Relaxed structures from a DFT study of one HF molecule in amorphous SiO2 with one OH group to six Si (modelled as Si36O75H6)

They can include metastable forms, forms that only their symmetry keeps from distorting, and reference structures, such as a clean host or a free molecule. Many lattices were held, and may come from another functional. Learned potentials proposed many of the starting structures, and made any amorphous part.

A cell of the film with one added HF (1 F, 7 H, 75 O and 36 Si atoms), relaxed in r2SCAN+rVV10:
119
Lattice="12.1212 -0.1404 -0.359 -0.1419 11.7578 -0.3131 -0.3611 -0.3112 11.8695" pbc="T T T"
O 7.964 0.899 -0.217
O 9.259 9.611 -0.174
O 0.407 0.032 0.023
Si 1.92 0.572 0.204
Si 7.596 4.318 0.218
O 10.488 1.376 0.312
O 8.777 3.294 0.62
O 7.928 5.852 0.577
O 1.764 2.082 0.745
Si 8.976 1.693 0.774
Si 2.221 3.622 0.776
O 6.265 3.77 0.933
O 2.526 11.336 0.933
O 3.432 7.7 1.163
Si 9.745 9.25 1.323
O 11.36 9.258 1.343
O 3.717 3.607 1.357
O 1.277 4.582 1.674
O 9.349 7.741 1.742
Si 5.086 4.212 1.926
Si 8.004 6.852 1.855
O 6.817 7.971 1.863
O 5.014 5.814 1.96
O 8.785 1.179 2.287
O 0.445 7.06 2.26
O 9.117 10.342 2.326
Si 3.962 6.93 2.476
Si 2.116 10.936 2.464
O 1.632 9.4 2.642
Si 0.23 8.602 2.7
O 5.781 10.257 2.744
Si 1.219 5.744 2.802
O 8.001 5.868 3.136
Si 6.131 8.73 3.12
O 1.031 0.164 3.152
O 2.724 6.204 3.221
Si 9.264 0.041 3.349
O 5.386 3.657 3.395
O 3.365 11.107 3.444
O 4.747 7.94 3.465
O 5.498 1.047 3.569
Si 4.951 11.296 3.679
O 11.684 8.503 3.816
O 10.767 0.381 3.852
O 0.363 2.549 4.063
O 0.436 5.176 4.089
H 7.909 6.156 4.053
Si 4.899 2.389 4.248
Si 0.191 0.958 4.261
O 3.27 2.387 4.252
O 7.147 8.687 4.372
O 8.259 -0.064 4.604
H 2.834 1.963 5.003
Si 0.241 3.864 4.995
O 10.869 3.672 5.287
Si 11.171 8.678 5.323
O 5.166 11.01 5.26
H 8.333 0.473 5.409
O 9.58 9.003 5.386
H 6.048 11.174 5.619
O 0.819 0.6 5.717
Si 8.035 8.636 5.7
O 5.462 2.533 5.753
O 11.47 7.313 6.135
O 1.343 3.904 6.182
O 7.939 7.087 6.198
O -0.117 10.011 6.372
O 4.662 4.955 6.616
Si 0.365 11.497 6.736
Si 10.378 3.998 6.791
O 8.925 4.707 6.792
O 7.409 9.623 6.843
Si 4.844 3.384 6.972
H 5.278 5.584 7.016
F 7.855 0.976 7.086
O 3.372 2.755 7.332
O 11.487 5.013 7.428
Si 8.447 6.138 7.412
O 11.44 0.299 7.544
Si 1.939 3.475 7.617
Si 11.304 6.608 7.58
O 10.369 2.684 7.723
O 1.864 -0.231 7.932
H 7.651 0.508 7.897
O 9.768 6.82 8.087
O 5.87 3.215 8.209
Si 11.541 1.732 8.296
O 0.885 2.486 8.35
O 7.199 5.988 8.418
Si 7.187 9.726 8.443
O 2.25 4.686 8.656
O 3.527 10.211 8.93
O 7.048 11.333 8.868
O 0.255 7.306 8.988
O 5.83 9.006 8.957
O 8.461 9.038 9.148
Si 2.083 10.902 9.059
H 7.235 5.366 9.165
O 0.905 9.833 9.351
Si 5.653 3.128 9.794
O 11.334 1.52 9.881
Si 4.664 9.625 9.911
O 9.837 11.038 9.91
Si 0.33 8.512 10.061
O 5.67 1.562 10.2
O 4.269 3.84 10.2
Si 2.863 4.65 10.153
O 10.937 8.628 10.191
Si 9.568 9.475 10.238
O 6.916 3.919 10.48
O 2.275 0.208 10.609
Si 6.492 0.227 10.557
O 3.11 6.151 10.67
O 5.347 10.832 10.77
Si 10.9 0.387 10.948
O 4.003 8.562 10.904
O 1.832 3.893 11.137
O 1.364 8.082 11.225
Si 2.88 7.54 11.451

A cell of the film with one added HF (1 F, 7 H, 75 O and 36 Si atoms), relaxed in r2SCAN+rVV10:
119
Lattice="12.1212 -0.1404 -0.359 -0.1419 11.7578 -0.3131 -0.3611 -0.3112 11.8695" pbc="T T T"
O 7.925 0.972 -0.212
O 9.287 9.658 -0.212
O 0.408 0.048 -0.002
Si 1.925 0.577 0.172
O 10.492 1.421 0.246
Si 7.594 4.335 0.193
O 8.818 3.343 0.631
O 7.905 5.862 0.565
Si 8.991 1.71 0.736
O 1.773 2.086 0.716
Si 2.228 3.625 0.741
O 6.285 3.745 0.907
O 2.525 11.338 0.905
O 3.492 7.664 1.151
O 3.73 3.592 1.325
H 10.059 4.257 1.296
Si 9.77 9.274 1.281
O 11.385 9.282 1.33
O 1.302 4.586 1.64
F 10.609 4.943 1.653
O 9.369 7.762 1.67
Si 8.052 6.86 1.849
Si 5.097 4.162 1.904
O 6.83 7.94 1.889
O 5.062 5.762 2.024
O 0.491 7.091 2.233
O 8.841 1.22 2.257
O 9.135 10.358 2.296
Si 2.108 10.962 2.439
Si 3.982 6.892 2.478
Si 0.24 8.615 2.695
O 1.639 9.429 2.657
Si 1.211 5.746 2.766
O 5.761 10.214 2.766
O 1.034 0.202 3.113
Si 6.142 8.69 3.147
O 8.18 6 3.214
O 2.732 6.173 3.194
Si 9.288 0.061 3.313
O 5.457 3.546 3.34
O 3.358 11.177 3.416
O 4.76 7.891 3.483
H 7.419 5.66 3.697
Si 4.928 11.208 3.74
O 5.627 0.956 3.751
O 11.671 8.491 3.803
O 10.786 0.345 3.853
O 0.343 2.562 4.044
O 0.461 5.196 4.075
Si 0.196 0.97 4.245
O 3.335 2.324 4.227
Si 4.956 2.343 4.277
H 7.473 0.641 4.433
O 7.134 8.704 4.41
O 8.264 0.093 4.561
H 2.864 1.893 4.953
Si 0.233 3.888 4.967
O 10.864 3.711 5.264
Si 11.167 8.685 5.314
O 5.065 10.832 5.303
O 9.575 9.011 5.393
O 0.856 0.612 5.688
Si 8.032 8.651 5.734
H 5.923 10.68 5.728
O 5.514 2.594 5.762
O 1.349 3.91 6.145
O 11.48 7.342 6.157
O 7.909 7.152 6.331
O -0.109 10.03 6.329
O 4.73 5.008 6.635
Si 0.386 11.506 6.705
Si 10.386 4.028 6.773
O 8.937 4.744 6.804
O 7.378 9.701 6.816
Si 4.873 3.432 6.979
H 5.326 5.626 7.082
O 3.396 2.8 7.296
O 11.513 5.023 7.411
O 11.466 0.317 7.511
Si 8.467 6.161 7.475
Si 1.949 3.498 7.581
Si 11.331 6.616 7.594
O 1.742 11.521 7.592
O 10.381 2.699 7.688
O 9.807 6.816 8.135
O 5.893 3.212 8.207
Si 11.56 1.751 8.256
O 0.907 2.502 8.315
Si 7.199 9.798 8.431
O 7.246 5.96 8.505
O 2.262 4.707 8.623
O 3.55 10.218 8.918
O 7.052 11.358 8.911
O 0.293 7.296 9.004
O 5.86 9.035 8.958
Si 2.103 10.902 9.035
O 8.488 9.069 9.088
H 7.294 5.294 9.212
O 0.931 9.829 9.331
O 11.365 1.544 9.844
Si 5.652 3.124 9.787
Si 4.687 9.64 9.91
O 9.857 11.062 9.864
Si 2.87 4.672 10.121
Si 0.355 8.518 10.062
O 5.619 1.572 10.213
O 4.293 3.889 10.177
O 10.957 8.65 10.167
Si 9.586 9.499 10.19
Si 6.474 0.243 10.547
O 6.941 3.892 10.465
O 2.28 0.215 10.58
O 3.098 6.171 10.644
O 5.331 10.853 10.792
Si 10.917 0.408 10.898
O 4.022 8.569 10.896
O 1.854 3.891 11.101
O 1.385 8.111 11.242
Si 2.899 7.552 11.447

A cell of the film with one added HF (1 F, 7 H, 75 O and 36 Si atoms), relaxed in r2SCAN+rVV10:
119
Lattice="12.1212 -0.1404 -0.359 -0.1419 11.7578 -0.3131 -0.3611 -0.3112 11.8695" pbc="T T T"
O 9.297 9.689 -0.184
O 7.946 0.95 -0.149
O 0.418 0.055 0.04
Si 1.937 0.578 0.219
Si 7.598 4.351 0.227
O 10.512 1.447 0.253
O 8.843 3.363 0.58
O 7.895 5.877 0.62
Si 9.014 1.743 0.759
O 1.795 2.089 0.764
Si 2.219 3.637 0.767
O 6.312 3.751 0.984
O 2.528 11.336 0.956
O 3.489 7.65 1.196
O 3.724 3.648 1.341
Si 9.769 9.304 1.311
O 11.383 9.296 1.376
O 1.269 4.591 1.664
O 9.363 7.788 1.687
Si 5.1 4.174 1.948
Si 8.049 6.885 1.889
O 6.82 7.948 1.95
O 5.076 5.773 2.093
O 8.887 1.274 2.29
O 0.464 7.085 2.267
O 9.13 10.393 2.317
Si 3.983 6.894 2.53
Si 2.104 10.954 2.486
Si 0.229 8.616 2.738
O 1.635 9.418 2.699
Si 1.211 5.75 2.799
O 5.756 10.216 2.826
O 1.027 0.194 3.158
O 2.724 6.168 3.237
Si 6.133 8.694 3.211
Si 9.292 0.095 3.343
O 8.259 6.046 3.258
O 5.422 3.542 3.383
O 4.744 7.901 3.538
O 3.347 11.164 3.472
H 7.553 5.573 3.71
O 5.609 0.956 3.798
O 11.663 8.482 3.846
Si 4.918 11.207 3.797
O 10.786 0.342 3.911
O 0.341 2.555 4.097
O 0.401 5.181 4.066
Si 0.198 0.961 4.296
O 3.315 2.309 4.281
Si 4.936 2.34 4.325
H 7.45 0.659 4.431
O 7.129 8.703 4.469
O 8.253 0.132 4.577
H 2.85 1.879 5.012
Si 0.218 3.891 5.004
O 10.856 3.715 5.308
Si 11.167 8.672 5.364
O 9.575 8.995 5.449
O 5.058 10.838 5.361
O 0.869 0.599 5.732
O 5.507 2.603 5.802
Si 8.029 8.645 5.792
H 5.917 10.689 5.785
O 1.351 3.958 6.162
O 11.492 7.327 6.198
O 7.893 7.152 6.397
O -0.104 10.019 6.372
O 4.76 5.019 6.718
Si 10.377 4.024 6.823
O 8.933 4.749 6.846
Si 0.395 11.494 6.75
O 7.378 9.71 6.864
Si 4.873 3.433 7.028
H 5.375 5.613 7.171
O 3.383 2.822 7.315
O 11.473 0.308 7.549
O 11.51 5.012 7.458
Si 8.468 6.16 7.535
Si 1.94 3.524 7.599
Si 11.334 6.606 7.64
O 1.749 11.512 7.64
O 10.367 2.678 7.71
O 9.813 6.825 8.171
Si 11.561 1.752 8.278
O 0.897 2.513 8.311
O 5.878 3.168 8.259
Si 7.204 9.803 8.48
O 7.255 5.948 8.571
O 2.246 4.722 8.654
O 0.301 7.291 9.043
O 5.871 9.031 9.013
O 3.563 10.215 8.971
O 7.055 11.36 8.968
O 8.501 9.075 9.123
Si 2.114 10.896 9.084
H 7.327 5.293 9.288
O 0.944 9.823 9.383
Si 5.631 3.114 9.838
O 11.397 1.548 9.87
O 9.882 11.067 9.882
Si 4.698 9.635 9.964
Si 0.363 8.509 10.104
O 4.25 3.851 10.207
Si 2.849 4.668 10.152
O 10.966 8.65 10.211
Si 9.602 9.507 10.219
O 5.63 1.57 10.297
O 6.885 3.931 10.511
F 9.936 4.485 10.511
O 2.293 0.212 10.628
Si 6.486 0.238 10.614
O 3.106 6.158 10.689
Si 10.937 0.413 10.92
O 4.029 8.559 10.945
O 5.341 10.844 10.851
O 1.817 3.898 11.127
H 9.846 3.856 11.203
O 1.389 8.097 11.286
Si 2.905 7.54 11.489

A cell of the film (6 H, 75 O and 36 Si atoms), relaxed in r2SCAN+rVV10:
117
Lattice="12.1212 -0.1404 -0.359 -0.1419 11.7578 -0.3131 -0.3611 -0.3112 11.8695" pbc="T T T"
O 7.959 0.9 -0.163
O 9.269 9.611 -0.202
O 0.412 0.04 0.011
Si 1.923 0.58 0.191
Si 7.607 4.339 0.209
O 10.505 1.409 0.272
O 8.797 3.324 0.597
O 7.94 5.87 0.577
O 1.771 2.087 0.742
Si 9.002 1.724 0.757
Si 2.219 3.63 0.758
O 6.278 3.785 0.923
O 2.524 11.332 0.916
O 3.446 7.661 1.168
O 3.718 3.62 1.335
Si 9.756 9.272 1.3
O 11.372 9.273 1.333
O 1.279 4.595 1.655
O 9.357 7.768 1.736
Si 5.092 4.185 1.923
Si 8.031 6.858 1.861
O 6.821 7.951 1.891
O 5.027 5.783 2.035
O 8.863 1.247 2.288
O 0.444 7.074 2.26
O 9.133 10.376 2.297
Si 2.107 10.946 2.446
Si 3.961 6.907 2.497
Si 0.225 8.614 2.705
O 1.633 9.411 2.656
Si 1.208 5.748 2.791
O 5.775 10.23 2.781
O 1.028 0.178 3.125
O 8.059 5.867 3.138
Si 6.132 8.7 3.147
O 2.71 6.196 3.234
Si 9.291 0.074 3.328
O 5.407 3.545 3.354
O 3.357 11.153 3.421
O 4.74 7.923 3.484
O 5.616 0.962 3.781
O 11.662 8.512 3.815
Si 4.925 11.211 3.754
O 10.789 0.328 3.887
O 0.351 2.541 4.063
O 0.407 5.17 4.062
H 7.985 6.156 4.056
Si 0.201 0.948 4.263
O 3.313 2.292 4.271
Si 4.935 2.349 4.301
H 7.476 0.649 4.446
O 7.146 8.682 4.4
O 8.26 0.09 4.573
H 2.864 1.862 5.013
Si 0.23 3.866 4.982
O 10.864 3.677 5.282
Si 11.159 8.697 5.328
O 5.052 10.816 5.314
O 9.57 9.051 5.405
O 0.871 0.587 5.701
Si 8.031 8.664 5.736
O 5.501 2.612 5.781
H 5.909 10.703 5.751
O 11.431 7.329 6.145
O 1.35 3.927 6.152
O 7.957 7.123 6.253
O -0.097 10.012 6.366
O 4.73 5.009 6.749
Si 0.39 11.498 6.725
Si 10.378 4.007 6.785
O 8.929 4.726 6.789
O 7.354 9.666 6.839
Si 4.868 3.419 7.021
H 5.376 5.592 7.174
O 3.381 2.796 7.313
O 11.496 5.018 7.414
Si 8.456 6.146 7.445
O 11.458 0.311 7.51
Si 1.939 3.501 7.593
Si 11.306 6.611 7.59
O 10.362 2.69 7.713
O 1.882 -0.235 7.931
O 9.78 6.798 8.137
O 5.886 3.145 8.242
Si 11.548 1.74 8.268
O 0.886 2.503 8.31
O 7.199 5.966 8.435
Si 7.185 9.783 8.459
O 2.24 4.705 8.643
O 3.55 10.221 8.945
O 7.041 11.342 8.939
O 0.274 7.311 8.98
O 5.849 9.017 8.99
O 8.483 9.056 9.098
Si 2.104 10.905 9.061
H 7.232 5.337 9.179
O 0.932 9.833 9.36
Si 5.651 3.111 9.826
O 11.363 1.522 9.853
Si 4.68 9.633 9.941
O 9.852 11.045 9.893
Si 2.859 4.657 10.136
Si 0.345 8.512 10.062
O 4.264 3.847 10.181
O 10.947 8.635 10.174
Si 9.576 9.482 10.207
O 5.654 1.57 10.294
O 6.911 3.941 10.477
O 2.281 0.226 10.6
Si 6.491 0.223 10.599
O 3.11 6.152 10.663
O 5.332 10.836 10.826
Si 10.914 0.396 10.921
O 4.002 8.563 10.918
O 1.826 3.894 11.117
O 1.365 8.073 11.237
Si 2.884 7.534 11.458

A cell of the film with one added HF (1 F, 7 H, 75 O and 36 Si atoms), relaxed in r2SCAN+rVV10:
119
Lattice="11.6697 0.0801 -0.1627 0.0801 11.7104 -0.3259 -0.1618 -0.3244 12.2447" pbc="T T T"
O 9.498 11.699 -0.381
O 7.96 6.907 -0.163
O 1.933 2.796 -0.006
Si 1.917 4.391 0.192
O 1.644 8.53 0.164
Si 1.665 1.235 0.267
O 0.091 0.999 0.361
Si 5.324 2.563 0.469
O 9.585 2.568 0.471
O 6.924 2.628 0.643
O 4.821 1.032 0.735
Si 10.263 1.099 0.772
Si 8.27 7.045 1.41
O 4.613 3.516 1.55
O 2.369 0.747 1.644
O 2.241 4.726 1.738
O 9.695 6.299 1.707
Si 1.311 8.591 1.759
O 4.294 10.593 1.832
Si 3.932 0.449 1.978
O 8.46 8.559 2
O 0.359 9.874 2.005
O 0.551 7.195 2.104
O 7.023 6.358 2.207
O 10.282 0.84 2.362
Si 3.666 4.466 2.454
O 4.419 5.859 2.64
O 5.287 8.312 2.634
O 2.667 8.695 2.64
Si 10.917 6.726 2.711
H 0.44 10.438 2.788
Si 4.111 9.383 2.893
Si 5.674 6.785 2.999
O 4.309 1.208 3.331
Si 9.032 8.797 3.515
O 11.286 5.425 3.57
O 10.39 7.925 3.674
O 3.372 3.689 3.829
Si 10.706 1.293 3.852
O 11.06 2.867 3.869
O 9.298 10.331 3.889
Si 3.84 2.272 4.44
O 4.232 9.935 4.416
O 0.384 0.373 4.45
Si 10.742 4.287 4.564
O 5.916 6.625 4.593
O 7.972 8.227 4.573
O 7.059 -0.07 4.903
O 9.521 1.033 4.921
O 9.148 4.423 4.903
Si 8.692 11.43 4.927
O 2.594 1.673 5.258
O 5.156 2.501 5.321
H 6.358 0.102 5.545
Si 7.032 7.352 5.518
Si 1.45 0.62 5.666
O 2.221 10.917 5.747
Si 3.762 10.403 5.89
O 11.536 4.431 5.969
Si 8.352 4.705 6.307
O 7.844 6.23 6.325
O 7.127 3.691 6.522
O 6.354 8.367 6.549
O 8.89 10.998 6.483
O 4.59 -0.047 6.748
Si 5.586 3.267 6.664
O 4.607 4.547 6.826
O 0.667 1.273 6.899
O 3.944 9.213 6.974
O 9.406 4.529 7.518
Si 11.018 4.579 7.501
Si 5.179 8.378 7.646
O 11.118 10.312 7.707
O 2.418 5.754 7.828
Si 9.8 11.257 7.792
O 5.403 2.205 7.875
O 1.084 8.128 7.857
Si 4.003 5.463 8.008
O 4.711 6.897 8.022
O 10.15 1.114 8.124
Si 4.777 0.753 8.176
O 11.534 5.943 8.165
Si -0.041 1.673 8.287
O -0.088 3.258 8.516
Si 1.26 6.647 8.509
Si 0.665 9.494 8.627
O 1.957 10.465 8.691
O 3.359 0.894 8.949
O 5.795 9.027 8.976
O 5.785 -0.076 9.11
O 9.045 10.967 9.179
O 4.261 4.604 9.341
H 7.946 6.546 9.336
F 9.221 7.705 9.439
O 0.801 1.098 9.524
O 7.269 5.878 9.57
Si 2.123 0.188 9.71
Si 5.798 10.384 9.833
O 1.551 6.885 10.098
H 9.813 7.5 10.185
O 0.262 9.155 10.174
O 7.956 1.389 10.733
O 4.432 10.327 10.676
O 7.077 10.589 10.8
Si 8.305 -0.208 10.874
Si 4.375 4.332 10.908
Si 7.176 5.434 11.108
Si 0.67 7.862 11.063
O 4.714 2.758 11.234
O 2.22 0.089 11.321
O 8.009 4.037 11.345
O 10.902 7.225 11.262
H 4.303 11.013 11.346
O 5.612 5.191 11.512
O 2.947 4.721 11.564
H 11.015 6.313 11.601
Si 8.034 2.526 11.898
H 11.227 4.079 11.923
O 0.282 4.64 12.02

A cell of the film with one added HF (1 F, 7 H, 75 O and 36 Si atoms), relaxed in r2SCAN+rVV10:
119
Lattice="11.6697 0.0801 -0.1627 0.0801 11.7104 -0.3259 -0.1618 -0.3244 12.2447" pbc="T T T"
O 9.524 11.646 -0.378
O 7.951 6.915 -0.2
O 0.474 5.06 -0.112
H 11.138 7.01 -0.08
O 1.943 2.831 -0.038
O 1.673 8.475 0.147
Si 1.912 4.421 0.218
O 0.069 1.035 0.313
Si 1.641 1.282 0.259
Si 5.291 2.548 0.504
O 9.521 2.493 0.599
O 4.743 1.029 0.745
O 6.882 2.534 0.722
Si 10.268 1.053 0.789
Si 8.247 7.072 1.375
O 4.591 3.508 1.585
O 2.3 0.797 1.663
O 9.672 6.327 1.68
Si 1.314 8.581 1.738
O 2.213 4.709 1.78
O 0.379 9.883 1.933
O 4.197 10.607 1.851
Si 3.854 0.467 1.997
O 8.449 8.586 1.97
O 0.497 7.212 2.075
O 7.001 6.394 2.182
O 10.355 0.723 2.365
Si 3.648 4.472 2.476
O 4.398 5.875 2.611
O 5.257 8.339 2.609
Si 10.88 6.728 2.707
O 2.638 8.666 2.665
H 0.446 10.462 2.704
Si 4.071 9.387 2.907
Si 5.645 6.81 2.969
O 4.252 1.215 3.35
O 11.268 5.424 3.549
Si 9.004 8.817 3.495
O 10.344 7.917 3.676
Si 10.749 1.261 3.831
O 11.078 2.84 3.768
O 3.382 3.723 3.874
O 9.303 10.34 3.89
O 4.212 9.925 4.433
O 0.424 0.369 4.476
Si 3.826 2.29 4.466
Si 10.74 4.238 4.494
O 7.908 8.28 4.534
O 5.873 6.652 4.566
O 9.142 4.358 4.826
O 7.085 -0.034 4.917
O 9.559 1.042 4.908
Si 8.718 11.452 4.928
O 2.595 1.706 5.317
O 5.157 2.49 5.332
Si 7.009 7.361 5.478
H 6.386 0.128 5.564
Si 1.463 0.632 5.708
O 2.24 10.936 5.8
O 11.517 4.335 5.911
Si 3.774 10.397 5.918
Si 8.353 4.689 6.215
O 7.867 6.219 6.206
O 7.133 3.688 6.488
O 8.926 11.035 6.488
O 6.364 8.326 6.573
Si 5.597 3.262 6.668
O 4.618 -0.063 6.775
O 4.628 4.547 6.846
O 0.65 1.28 6.924
O 3.959 9.195 6.991
O 9.393 4.56 7.449
Si 11.01 4.593 7.431
Si 5.191 8.36 7.671
O 11.127 10.334 7.737
O 2.432 5.774 7.803
Si 9.814 11.288 7.814
O 5.441 2.199 7.881
O 11.53 6.018 7.947
O 1.143 8.181 7.852
Si 4.006 5.454 8.027
O 4.727 6.883 8.079
Si 4.803 0.754 8.194
O 10.163 1.145 8.182
Si -0.033 1.72 8.312
O 11.577 3.395 8.344
Si 1.254 6.67 8.442
Si 0.688 9.522 8.642
O 1.959 10.512 8.719
O 3.384 0.917 8.962
O 5.806 9.033 8.988
O 5.799 -0.07 9.144
H 8.212 5.525 9.168
O 9.032 10.969 9.181
O 4.204 4.575 9.355
O 0.838 1.175 9.541
O 7.33 5.683 9.541
Si 2.139 0.236 9.73
Si 5.802 10.382 9.856
O 1.433 6.816 10.06
F 10.025 5.324 10.153
O 0.264 9.128 10.17
H 10.297 6.194 10.541
O 4.434 10.326 10.695
O 7.955 1.37 10.795
O 7.086 10.564 10.821
Si 8.31 -0.226 10.898
Si 4.378 4.349 10.928
Si 7.193 5.383 11.122
Si 0.651 7.834 11.065
H 11.439 4.556 11.209
O 2.224 0.115 11.338
O 4.743 2.783 11.267
O 10.877 7.26 11.38
H 4.301 11.007 11.37
O 7.947 3.989 11.498
O 5.605 5.258 11.47
O 2.982 4.746 11.631
Si 8.003 2.471 12.002

A cell of the film with one added HF (1 F, 7 H, 75 O and 36 Si atoms), relaxed in r2SCAN+rVV10:
119
Lattice="11.6697 0.0801 -0.1627 0.0801 11.7104 -0.3259 -0.1618 -0.3244 12.2447" pbc="T T T"
O 9.556 11.628 -0.394
O 7.968 6.908 -0.19
H 10.704 7.038 -0.219
O 1.951 2.819 0
Si 1.957 4.424 0.154
O 1.583 8.502 0.197
Si 1.687 1.264 0.273
O 0.125 0.964 0.361
Si 5.356 2.533 0.477
O 9.588 2.472 0.572
O 4.844 0.998 0.732
O 6.949 2.595 0.683
Si 10.305 1.021 0.79
Si 8.267 7.077 1.381
O 4.617 3.484 1.539
O 2.389 0.763 1.65
O 2.254 4.74 1.714
O 9.698 6.341 1.668
Si 1.292 8.575 1.796
O 4.285 10.578 1.83
Si 3.942 0.439 1.982
O 8.448 8.596 1.96
O 0.347 9.86 2.06
O 7.039 6.383 2.202
O 0.546 7.187 2.194
O 10.326 0.7 2.37
Si 3.668 4.45 2.43
O 4.447 5.828 2.629
O 5.275 8.304 2.637
Si 10.878 6.727 2.734
O 2.662 8.683 2.656
H 0.428 10.416 2.847
Si 4.101 9.373 2.901
Si 5.679 6.779 2.992
O 4.33 1.19 3.335
Si 8.994 8.832 3.484
O 11.203 5.409 3.582
O 11.001 2.833 3.749
O 10.305 7.904 3.699
Si 10.704 1.25 3.834
O 3.358 3.671 3.801
O 9.308 10.355 3.868
Si 3.838 2.265 4.424
O 4.223 9.935 4.422
O 0.383 0.378 4.497
Si 10.659 4.216 4.497
O 7.868 8.343 4.517
O 5.914 6.621 4.591
O 7.066 -0.061 4.94
O 9.519 1.041 4.919
O 9.065 4.34 4.853
Si 8.703 11.432 4.931
O 2.604 1.667 5.258
O 5.15 2.512 5.307
Si 7.021 7.403 5.484
H 6.364 0.054 5.594
Si 1.457 0.632 5.699
O 2.221 10.925 5.777
O 11.442 4.279 5.913
Si 3.756 10.394 5.9
Si 8.294 4.739 6.234
O 7.939 6.307 6.219
O 6.998 3.852 6.526
O 8.939 10.983 6.477
O 6.343 8.369 6.56
Si 5.498 3.297 6.659
O 4.601 -0.067 6.763
O 4.409 4.487 6.826
O 0.704 1.305 6.941
O 3.924 9.196 6.977
Si 10.945 4.556 7.426
O 9.321 4.534 7.481
Si 5.152 8.348 7.642
O 11.154 10.308 7.737
Si 9.838 11.25 7.793
O 5.421 2.202 7.855
O 11.44 5.983 7.944
O 4.721 6.842 7.949
O 1.113 8.133 7.984
O 10.172 1.111 8.136
Si 3.954 5.442 8.054
O 2.366 5.741 8.07
Si 4.783 0.761 8.173
Si -0.037 1.71 8.311
O 11.52 3.38 8.356
Si 1.128 6.632 8.588
Si 0.693 9.517 8.71
O 1.959 10.522 8.726
O 3.37 0.929 8.946
O 5.771 9.014 8.973
O 5.779 -0.069 9.127
H 8.196 5.438 9.061
O 9.055 10.95 9.163
O 4.37 4.572 9.336
O 0.819 1.179 9.559
O 7.413 5.73 9.551
Si 2.127 0.252 9.722
Si 5.847 10.373 9.814
F 3.188 8.265 10.119
O 1.037 6.708 10.214
O 0.244 9.21 10.241
H 3.625 9.061 10.457
O 4.496 10.303 10.721
O 8.001 1.362 10.775
O 7.114 10.562 10.784
Si 8.353 -0.234 10.88
Si 4.465 4.303 10.904
H 0.489 5.297 11.121
Si 7.27 5.37 11.117
O 4.794 2.725 11.228
Si 0.437 7.902 11.183
O 2.272 0.126 11.327
O 8.096 3.994 11.425
H 4.345 11.002 11.378
O 5.698 5.174 11.494
O 10.635 7.539 11.528
O 3.049 4.699 11.556
O 0.399 4.733 11.915
Si 8.086 2.479 11.968

A cell of the film with one added HF (1 F, 7 H, 75 O and 36 Si atoms), relaxed in r2SCAN+rVV10:
119
Lattice="11.6697 0.0801 -0.1627 0.0801 11.7104 -0.3259 -0.1618 -0.3244 12.2447" pbc="T T T"
O 9.537 11.659 -0.358
O 7.976 6.9 -0.186
O 1.973 2.821 -0.088
Si 1.948 4.412 0.155
O 1.619 8.512 0.185
Si 1.663 1.279 0.258
O 0.088 1.053 0.357
Si 5.312 2.568 0.468
O 9.544 2.516 0.581
O 4.776 1.048 0.71
O 6.902 2.664 0.664
Si 10.275 1.072 0.808
Si 8.257 7.062 1.389
O 4.581 3.521 1.538
O 2.352 0.828 1.655
O 2.203 4.725 1.718
O 9.658 6.294 1.735
Si 1.274 8.583 1.772
O 4.196 10.608 1.823
Si 3.91 0.476 1.973
O 8.456 8.579 1.971
O 0.318 9.864 2.025
O 0.51 7.193 2.141
O 6.989 6.4 2.179
O 10.342 0.776 2.392
Si 3.634 4.479 2.431
F 6.833 0.19 2.453
O 4.384 5.878 2.599
O 5.24 8.341 2.61
Si 10.874 6.724 2.739
O 2.618 8.692 2.676
H 0.439 10.447 2.787
Si 4.057 9.399 2.886
Si 5.632 6.813 2.962
O 4.285 1.216 3.342
H 6.814 0.18 3.411
Si 8.994 8.815 3.496
O 11.257 5.43 3.608
O 10.324 7.912 3.707
O 3.354 3.715 3.818
Si 10.753 1.276 3.861
O 11.091 2.852 3.859
O 9.284 10.342 3.898
Si 3.832 2.303 4.432
O 4.216 9.956 4.411
O 0.429 0.373 4.483
O 7.878 8.304 4.531
Si 10.737 4.256 4.563
O 5.864 6.646 4.561
O 9.571 1.029 4.948
O 9.138 4.343 4.897
O 7.098 0.025 4.985
Si 8.749 11.436 4.968
O 2.612 1.719 5.301
O 5.162 2.538 5.296
Si 6.99 7.372 5.472
H 6.379 0.023 5.638
Si 1.474 0.659 5.705
O 2.248 10.968 5.81
Si 3.776 10.413 5.898
O 11.5 4.39 5.99
O 7.863 6.247 6.213
Si 8.329 4.712 6.261
O 7.097 3.731 6.539
O 8.908 10.99 6.515
O 6.338 8.336 6.564
O 4.655 -0.065 6.744
Si 5.557 3.288 6.657
O 4.566 4.56 6.815
O 0.657 1.333 6.907
O 3.94 9.214 6.973
O 9.354 4.599 7.522
Si 10.978 4.589 7.507
Si 5.162 8.373 7.66
O 11.127 10.301 7.733
Si 9.817 11.248 7.833
O 5.391 2.214 7.859
O 2.38 5.739 7.869
O 1.087 8.124 7.89
Si 3.97 5.462 8.016
O 4.677 6.898 8.049
Si 4.805 0.748 8.177
O 10.162 1.105 8.158
O 11.49 5.957 8.157
Si -0.04 1.69 8.311
O 11.505 3.357 8.404
Si 1.227 6.644 8.547
Si 0.664 9.481 8.677
O 1.95 10.457 8.728
O 3.381 0.857 8.94
O 5.781 9.043 8.977
O 5.831 -0.061 9.11
H 8.212 5.578 9.059
O 9.054 10.951 9.209
O 4.259 4.581 9.325
O 0.843 1.131 9.521
O 7.39 5.775 9.532
Si 2.14 0.182 9.727
Si 5.813 10.399 9.837
O 1.466 6.85 10.139
O 0.228 9.131 10.202
O 4.44 10.383 10.668
O 7.975 1.366 10.79
O 7.09 10.566 10.811
Si 8.324 -0.231 10.919
Si 4.423 4.336 10.894
Si 7.255 5.394 11.095
Si 0.575 7.827 11.117
O 4.748 2.763 11.219
H -0.084 4.266 11.208
O 2.209 0.089 11.336
O 8.079 4.008 11.379
O 5.674 5.208 11.441
O 10.821 7.254 11.364
H 4.349 11.051 11.364
O 3.027 4.746 11.594
H 10.893 6.409 11.837
Si 8.044 2.503 11.961
O 0.335 4.679 11.975
